Relaxed surfaces of Ta2Se (P4/nmm)

Miller indices refer to the conventional cell with roughly a = 3.4 Å, c = 9.9 Å. A slab's termination, or an adsorbate's site, needn't be the most stable one. Unless it was free, the lattice is the bulk crystal's, which may come from another functional.

A (112) slab (10 Se and 20 Ta atoms), relaxed in r2SCAN:
30
Lattice="4.7721 0 0 0 11.3385 0 0 0 26.5985" pbc="T T F"
Se 0 5.258 7.246
Ta 2.386 5.855 8.19
Ta 0 7.315 8.887
Se 2.386 3.573 9.5
Ta 2.386 8.533 9.501
Ta 0 4.712 10.065
Se 2.386 11.079 10.147
Ta 0 9.966 10.268
Ta 2.386 6.144 10.875
Se 0 2.54 11.639
Ta 0 7.597 11.608
Ta 2.386 3.595 12.195
Ta 2.386 9.129 12.265
Ta 0 5.101 12.935
Se 0 10.233 12.871
Se 2.386 1.397 13.727
Ta 2.386 6.53 13.663
Ta 0 2.502 14.334
Ta 0 8.035 14.404
Ta 2.386 4.033 14.99
Se 2.386 9.091 14.959
Ta 0 5.487 15.724
Ta 2.386 1.664 16.33
Se 0 0.551 16.452
Ta 2.386 6.919 16.533
Ta 0 3.097 17.098
Se 0 8.058 17.098
Ta 2.386 4.316 17.712
Ta 0 5.775 18.409
Se 2.386 6.373 19.353

A (110) slab (10 Se and 20 Ta atoms), relaxed in r2SCAN:
30
Lattice="4.7721 0 0 0 10.2853 0 0 0 24.4442" pbc="T T F"
Se 2.386 3.27 7.074
Se 0 7.016 7.074
Ta 2.386 0.685 7.604
Ta 0 2.307 7.646
Ta 2.386 7.979 7.646
Ta 0 9.6 7.604
Ta 2.386 2.471 9.812
Se 0 3.735 9.843
Se 2.386 6.551 9.843
Ta 0 7.814 9.812
Ta 0 0.813 9.907
Ta 2.386 9.472 9.907
Ta 2.386 0.795 12.222
Ta 0 2.467 12.222
Se 2.386 3.645 12.222
Se 0 6.64 12.222
Ta 2.386 7.818 12.222
Ta 0 9.49 12.222
Ta 0 0.813 14.537
Ta 2.386 9.472 14.537
Ta 2.386 2.471 14.632
Se 0 3.735 14.601
Se 2.386 6.551 14.601
Ta 0 7.814 14.632
Ta 2.386 0.685 16.84
Ta 0 2.307 16.798
Ta 2.386 7.979 16.798
Ta 0 9.6 16.84
Se 2.386 3.27 17.37
Se 0 7.016 17.37

A (221) slab (18 Se and 36 Ta atoms), relaxed in r2SCAN:
54
Lattice="4.7721 0 0 2.386 20.7086 0 0 0 25.2131" pbc="T T F"
Se 4.772 6.79 7.023
Ta 2.386 7.652 7.739
Ta 4.772 9.259 7.937
Se 2.386 13.235 7.985
Ta 2.386 10.61 8.144
Ta 4.772 12.212 8.419
Se 4.772 16.703 8.387
Se 4.772 2.501 8.964
Ta 2.386 17.606 9.043
Ta 4.772 19.23 9.133
Ta 2.386 20.589 9.254
Ta 2.386 1.492 9.451
Se 2.386 5.897 9.693
Ta 4.772 7.167 9.854
Ta 2.386 8.786 10.198
Ta 4.772 10.396 10.437
Ta 2.386 12.045 10.603
Se 4.772 13.284 10.799
Se 2.386 15.976 11.094
Ta 4.772 17.198 11.18
Ta 2.386 18.882 11.409
Ta 4.772 1.519 11.634
Ta 4.772 20.534 11.556
Se 2.386 2.736 11.76
Se 4.772 5.635 12.05
Ta 2.386 6.804 12.234
Ta 4.772 8.462 12.489
Ta 2.386 10.047 12.724
Ta 4.772 11.706 12.979
Se 2.386 12.874 13.163
Se 4.772 15.773 13.453
Ta 2.386 16.99 13.579
Ta 4.772 18.683 13.657
Ta 2.386 20.336 13.804
Ta 2.386 1.311 14.033
Se 4.772 2.533 14.119
Se 2.386 5.225 14.414
Ta 4.772 6.464 14.61
Ta 2.386 8.114 14.776
Ta 4.772 9.724 15.015
Ta 2.386 11.342 15.359
Se 4.772 12.612 15.52
Ta 4.772 17.017 15.762
Ta 2.386 18.629 15.959
Ta 4.772 19.988 16.08
Ta 4.772 0.903 16.17
Se 2.386 16.008 16.249
Se 2.386 1.806 16.826
Ta 2.386 6.298 16.794
Ta 4.772 7.899 17.069
Se 4.772 5.274 17.228
Ta 2.386 9.25 17.277
Ta 4.772 10.857 17.474
Se 2.386 11.719 18.19

A (113) slab (12 Se and 24 Ta atoms), relaxed in r2SCAN with the first 16 atoms held:
36
Lattice="4.7721 0 0 2.386 12.531 0 0 0 28.8193" pbc="T T F"
Ta 4.772 5.662 11.909
Ta 2.386 1.707 12.063
Ta 2.386 6.999 12.839
Ta 4.772 3.044 12.994
Se 4.772 11.875 13.325
Se 4.772 8 13.536
Ta 2.386 4.299 13.867
Ta 4.772 0.345 14.022
Ta 4.772 5.636 14.797
Ta 2.386 1.681 14.952
Se 2.386 10.512 15.284
Se 2.386 6.637 15.494
Ta 4.772 2.936 15.826
Ta 4.772 11.513 15.98
Ta 2.386 4.273 16.756
Ta 4.772 0.318 16.91
Se 4.772 3.863 7.275
Ta 2.386 4.337 8.31
Ta 4.772 5.708 9.164
Se 2.386 1.931 9.367
Ta 4.772 3.03 9.964
Ta 2.386 6.827 9.957
Ta 4.772 8.14 10.919
Ta 2.386 4.312 11.03
Se 2.386 9.234 11.055
Se 4.772 0.741 11.362
Se 4.772 5.239 17.457
Ta 2.386 1.668 17.789
Se 4.772 9.277 17.764
Ta 2.386 10.372 17.9
Ta 4.772 2.95 18.855
Ta 4.772 11.684 18.862
Se 2.386 4.05 19.453
Ta 4.772 0.272 19.655
Ta 2.386 1.643 20.509
Se 4.772 2.117 21.544

A (113) slab (18 Se and 36 Ta atoms), relaxed in r2SCAN with the first 16 atoms held:
54
Lattice="4.7721 0 0 2.386 12.531 0 0 0 34.6946" pbc="T T F"
Ta 2.386 1.681 14.952
Se 2.386 10.512 15.284
Se 2.386 6.637 15.494
Ta 4.772 2.936 15.826
Ta 4.772 11.513 15.98
Ta 2.386 4.273 16.756
Ta 4.772 0.318 16.91
Se 4.772 9.149 17.242
Se 4.772 5.274 17.452
Ta 2.386 1.573 17.784
Ta 2.386 10.15 17.939
Ta 4.772 2.91 18.714
Ta 4.772 11.486 18.869
Se 2.386 7.786 19.201
Se 2.386 3.911 19.411
Ta 4.772 0.21 19.743
Se 4.772 3.972 7.355
Ta 2.386 4.443 8.387
Ta 4.772 5.786 9.276
Se 2.386 1.997 9.359
Ta 4.772 3.066 10.023
Ta 2.386 6.912 10.067
Ta 4.772 8.209 11.028
Ta 2.386 4.352 11.085
Se 2.386 9.346 11.103
Se 4.772 0.715 11.342
Ta 2.386 1.705 12.015
Ta 4.772 5.673 12.01
Ta 2.386 7.128 12.85
Ta 4.772 3.029 13.003
Se 4.772 11.881 13.321
Se 4.772 8.101 13.647
Ta 2.386 4.301 13.895
Ta 4.772 0.357 14.012
Ta 4.772 5.69 14.793
Ta 4.772 8.732 19.902
Ta 2.386 1.534 20.683
Ta 2.386 10.122 20.8
Se 4.772 6.321 21.048
Se 4.772 2.542 21.373
Ta 4.772 11.394 21.691
Ta 2.386 7.295 21.845
Ta 4.772 0.186 22.68
Ta 4.772 8.75 22.684
Se 2.386 1.176 23.353
Se 2.386 5.076 23.592
Ta 2.386 10.07 23.61
Ta 4.772 6.213 23.667
Ta 2.386 7.511 24.628
Ta 4.772 11.356 24.672
Se 2.386 12.425 25.336
Ta 4.772 8.636 25.418
Ta 2.386 9.979 26.307
Se 4.772 10.451 27.339
